Relaxed crystal structures

Ta2C (R-3m), relaxed in r2SCAN:
{"group": "R-3m", "cell": {"a": 3.106, "c": 14.991}, "sites": [["Ta", "6c", 0, 0, 0.2511], ["C", "3a", 0, 0, 0]]}

VCrGeC (P-3m1), no spin, relaxed in r2SCAN:
{"group": "P-3m1", "cell": {"a": 2.956, "c": 12.024}, "sites": [["V", "2d", "1/3", "2/3", 0.0899], ["Cr", "2d", "1/3", "2/3", 0.4164], ["Ge", "2d", "1/3", "2/3", 0.7427], ["C", "1a", 0, 0, 0], ["C", "1b", 0, 0, 0.5]]}

VCrGeC (P-3m1), relaxed in PBEsol:
{"group": "P-3m1", "cell": {"a": 2.931, "c": 12.02}, "sites": [["V", "2d", "1/3", "2/3", 0.0898], ["Cr", "2d", "1/3", "2/3", 0.4164], ["Ge", "2d", "1/3", "2/3", 0.7428], ["C", "1a", 0, 0, 0], ["C", "1b", 0, 0, 0.5]]}
